Relaxed structures: P63/mmc Hf(0001) on Pm-3m CoAl(110)

5 cells of Hf(0001) on 4 of CoAl(110), with [1-100] along [001]; the film is strained by +2.2% and +0.1% in the plane and −0.4% along its normal. The learned potential PET-MAD placed the film on the substrate, for up to three pairs of terminations. DFT then relaxed up to 6 Å on each side of the interface, with the rest of the substrate held and the rest of the film rigid, and the same atoms of each slab alone.

The interface (Al24Co24Hf25), relaxed in r2SCAN+rVV10:
73
Lattice="-5.633 0 0 -2.8165 -7.9663 0 0 0 35.84" pbc="T T F"
Al -7.041 -7.962 6.754
Al -4.224 -7.962 6.754
Al -4.224 -3.979 6.754
Al -1.408 -3.979 6.754
Co -5.632 -5.972 6.912
Co -2.816 -5.972 6.912
Co -5.632 -1.989 6.912
Co -2.816 -1.989 6.912
Al -7.041 -5.975 8.803
Al -4.225 -5.975 8.803
Co -5.633 -3.984 8.85
Co -2.816 -3.984 8.85
Al -4.225 -1.992 8.803
Al -1.408 -1.992 8.803
Co -5.633 -0.001 8.85
Co -2.816 -0.001 8.85
Co -5.633 -5.975 10.807
Co -2.816 -5.975 10.807
Al -4.225 -3.983 10.797
Al -1.409 -3.983 10.797
Co -5.633 -1.992 10.807
Co -2.816 -1.992 10.807
Al -4.225 0 10.797
Al -1.409 0 10.797
Co -5.633 -7.961 12.8
Al -7.044 -5.973 12.789
Al -4.223 -5.973 12.79
Co -5.634 -3.982 12.809
Co -2.815 -3.982 12.791
Al -4.223 -1.99 12.789
Al -1.411 -1.99 12.789
Co -5.633 -0.002 12.8
Al -7.041 -7.962 14.805
Al -4.223 -7.964 14.803
Co -5.638 -5.974 14.778
Co -2.814 -5.969 14.771
Al -4.187 -3.981 14.796
Al -1.441 -3.981 14.808
Co -5.637 -1.986 14.776
Co -2.815 -1.992 14.77
Co -5.611 -3.977 16.695
Co -2.811 -7.923 16.816
Al -7.029 -5.959 16.793
Al -4.26 -5.983 16.76
Al -4.257 -1.975 16.76
Al -1.399 -2.003 16.787
Co -2.807 -0.038 16.809
Co -2.816 -3.982 16.961
Hf -5.732 -7.233 19.142
Hf -5.737 -4.003 19.115
Hf -5.725 -0.766 19.139
Hf -2.925 -5.566 19.233
Hf -2.929 -2.437 19.227
Hf -3.904 -7.208 21.639
Hf -6.681 -5.588 21.624
Hf -3.927 -4.004 21.644
Hf -1.049 -2.419 21.622
Hf -3.904 -0.801 21.64
Hf -5.735 -7.193 24.117
Hf -2.918 -5.6 24.117
Hf -5.735 -4.007 24.117
Hf -2.918 -2.413 24.117
Hf -5.735 -0.82 24.117
Hf -3.896 -7.199 26.673
Hf -6.713 -5.606 26.673
Hf -3.896 -4.013 26.673
Hf -1.08 -2.419 26.673
Hf -3.896 -0.826 26.673
Hf -5.755 -7.206 29.075
Hf -2.938 -5.613 29.075
Hf -5.755 -4.02 29.075
Hf -2.938 -2.426 29.075
Hf -5.755 -0.833 29.075

The strained slab of P63/mmc Hf(0001) alone (Hf25), relaxed in r2SCAN+rVV10:
25
Lattice="-5.633 0 0 -2.8165 -7.9663 0 0 0 23.04" pbc="T T F"
Hf -5.747 -7.168 6.633
Hf -2.931 -5.574 6.634
Hf -5.746 -3.981 6.632
Hf -2.931 -2.388 6.634
Hf -5.746 -0.794 6.633
Hf -3.891 -7.165 8.986
Hf -6.706 -5.57 8.986
Hf -3.891 -3.977 8.987
Hf -1.073 -2.385 8.985
Hf -3.891 -0.79 8.986
Hf -5.721 -7.177 11.52
Hf -2.905 -5.584 11.52
Hf -5.721 -3.991 11.52
Hf -2.905 -2.397 11.52
Hf -5.721 -0.804 11.52
Hf -3.883 -7.183 14.076
Hf -6.699 -5.59 14.076
Hf -3.883 -3.996 14.076
Hf -1.066 -2.403 14.076
Hf -3.883 -0.81 14.076
Hf -5.741 -7.19 16.478
Hf -2.925 -5.597 16.478
Hf -5.741 -4.003 16.478
Hf -2.925 -2.41 16.478
Hf -5.741 -0.817 16.478
